Relaxed structures: Pa-3 CoS2(100) on Fm-3m Co2FeAl(100)

1 cell of CoS2(100) on 2 of Co2FeAl(100), with [001] along [001]; the film is strained by +2.5% and +2.5% in the plane and −2.8% along its normal. The learned potential PET-MAD placed the film on the substrate, for up to three pairs of terminations. DFT then relaxed up to 6 Å on each side of the interface, with the rest of the substrate held and the rest of the film rigid, and the same atoms of each slab alone.

The interface (10 Al, 30 Co, 10 Fe and 20 S atoms), relaxed in r2SCAN+rVV10:
70
Lattice="3.9907 3.9907 0 -3.9907 3.9907 0 0 0 40.32" pbc="T T F"
Co 0 1.995 6.887
Co -1.995 3.991 6.887
Co 1.995 3.991 6.887
Co 0 5.986 6.887
Fe 0 0 8.297
Al -1.995 1.995 8.297
Al 1.995 1.995 8.297
Fe 0 3.991 8.297
Co 0 1.995 9.709
Co -1.995 3.991 9.709
Co 1.995 3.991 9.709
Co 0 5.986 9.709
Al 0 0 11.119
Fe -1.995 1.995 11.119
Fe 1.995 1.995 11.119
Al 0 3.991 11.119
Co 0 1.995 12.53
Co -1.995 3.991 12.53
Co 1.995 3.991 12.53
Co 0 5.986 12.53
Fe 0 0 13.941
Al -1.995 1.995 13.941
Al 1.995 1.995 13.941
Fe 0 3.991 13.941
Co -0.004 1.996 15.358
Co -1.996 3.988 15.358
Co 1.996 3.987 15.358
Co -0.002 5.986 15.358
Al -0.002 0.004 16.749
Al 0.004 3.989 16.749
Fe -2.001 5.979 16.76
Fe 1.989 5.981 16.76
Co -0.022 2.001 18.212
Co -2.002 3.971 18.206
Co 2.001 3.968 18.212
Co -0.019 5.98 18.206
Fe -3.974 4.005 19.515
Fe 0.014 4.007 19.514
Al 1.95 1.991 19.701
Al 1.991 5.94 19.7
S -3.476 3.504 21.671
S -0.486 4.504 21.671
Co -2.456 5.466 22.244
Co 1.476 5.524 22.244
S -0.482 2.548 22.774
S 2.55 3.508 22.774
S -2.499 4.599 24.371
S 0.607 5.478 24.37
Co -0.518 3.446 24.938
Co 3.451 3.471 24.937
S 1.472 2.338 25.553
S 2.336 5.458 25.552
S -0.529 4.335 27.074
S 0.346 7.451 27.074
Co -2.524 5.456 27.661
Co 1.466 5.455 27.661
S -0.529 2.585 28.248
S 2.586 3.46 28.248
S -2.524 4.58 29.749
S 0.591 5.455 29.749
Co -0.529 3.46 30.336
Co -0.529 7.451 30.336
S 1.466 2.34 30.923
S 2.342 5.456 30.923
S -0.529 4.335 32.425
S 0.346 7.451 32.425
Co -2.524 5.456 33.012
Co 1.466 5.455 33.012
S -0.529 2.585 33.599
S 2.586 3.46 33.599

The strained slab of Pa-3 CoS2(100) alone (10 Co and 20 S atoms), relaxed in r2SCAN+rVV10:
30
Lattice="3.9907 3.9907 0 -3.9907 3.9907 0 0 0 25.6" pbc="T T F"
S -0.624 4.283 6.747
S 0.302 7.347 6.746
Co -2.611 5.264 7.443
Co 1.284 5.36 7.443
S -0.651 2.466 7.847
S 2.476 3.329 7.846
S -2.651 4.434 9.53
S 0.454 5.32 9.53
Co -0.665 3.309 10.094
Co -0.671 7.306 10.094
S 1.327 2.189 10.685
S 2.2 5.307 10.685
S -0.66 4.196 12.213
S 0.216 7.312 12.213
Co -2.655 5.316 12.8
Co 1.336 5.316 12.8
S -0.659 2.446 13.387
S 2.456 3.321 13.387
S -2.655 4.441 14.889
S 0.461 5.316 14.889
Co -0.659 3.321 15.476
Co -0.659 7.312 15.476
S 1.336 2.201 16.062
S 2.211 5.316 16.062
S -0.66 4.196 17.564
S 0.216 7.312 17.564
Co -2.655 5.316 18.151
Co 1.336 5.316 18.151
S -0.659 2.446 18.738
S 2.456 3.321 18.738

The interface (10 Al, 30 Co, 10 Fe and 20 S atoms), relaxed in r2SCAN+rVV10:
70
Lattice="3.9907 3.9907 0 -3.9907 3.9907 0 0 0 40.32" pbc="T T F"
Al 0 0 7.051
Fe -1.995 1.995 7.051
Fe 1.995 1.995 7.051
Al 0 3.991 7.051
Co 0 1.995 8.462
Co -1.995 3.991 8.462
Co 1.995 3.991 8.462
Co 0 5.986 8.462
Fe 0 0 9.873
Al -1.995 1.995 9.873
Al 1.995 1.995 9.873
Fe 0 3.991 9.873
Co 0 1.995 11.283
Co -1.995 3.991 11.283
Co 1.995 3.991 11.283
Co 0 5.986 11.283
Al 0 0 12.694
Fe -1.995 1.995 12.694
Fe 1.995 1.995 12.694
Al 0 3.991 12.694
Co 0 1.995 14.105
Co -1.995 3.991 14.105
Co 1.995 3.991 14.105
Co 0 5.986 14.105
Al 1.995 2.004 15.503
Fe 0.005 3.99 15.508
Fe 3.984 3.992 15.507
Al 1.999 5.978 15.506
Co 0 1.986 16.937
Co -2.005 3.996 16.913
Co 0.003 5.987 16.933
Co 1.998 3.99 16.963
Fe -2.002 2.042 18.338
Al -3.953 3.966 18.348
Al -0.068 3.979 18.316
Fe -1.982 5.969 18.297
Co 0.012 1.967 19.707
Co 1.914 4.041 19.738
Co 0.064 5.924 19.744
Co -1.978 4.016 19.98
S 2.046 2.103 20.788
S -0.756 0.825 21.323
Co 0.023 2.909 21.919
Co 0.151 6.867 21.93
S -1.922 3.775 22.347
S 1.054 4.887 22.362
S -0.844 6.801 23.944
S 0.089 1.942 23.967
Co -1.955 4.83 24.516
Co 2.025 4.815 24.536
S 0.042 3.687 25.137
S 0.909 6.809 25.138
S 2.914 4.812 26.661
S -1.952 5.687 26.661
Co 0.043 2.817 27.248
Co 0.043 6.807 27.248
S -1.952 3.937 27.834
S 1.163 4.812 27.834
S 0.043 1.941 29.336
S -0.832 6.807 29.336
Co -1.952 4.812 29.923
Co 2.038 4.812 29.923
S 0.043 3.692 30.51
S 0.918 6.807 30.51
S 2.914 4.812 32.012
S -1.952 5.687 32.012
Co 0.043 2.817 32.599
Co 0.043 6.807 32.599
S -1.952 3.937 33.185
S 1.163 4.812 33.185
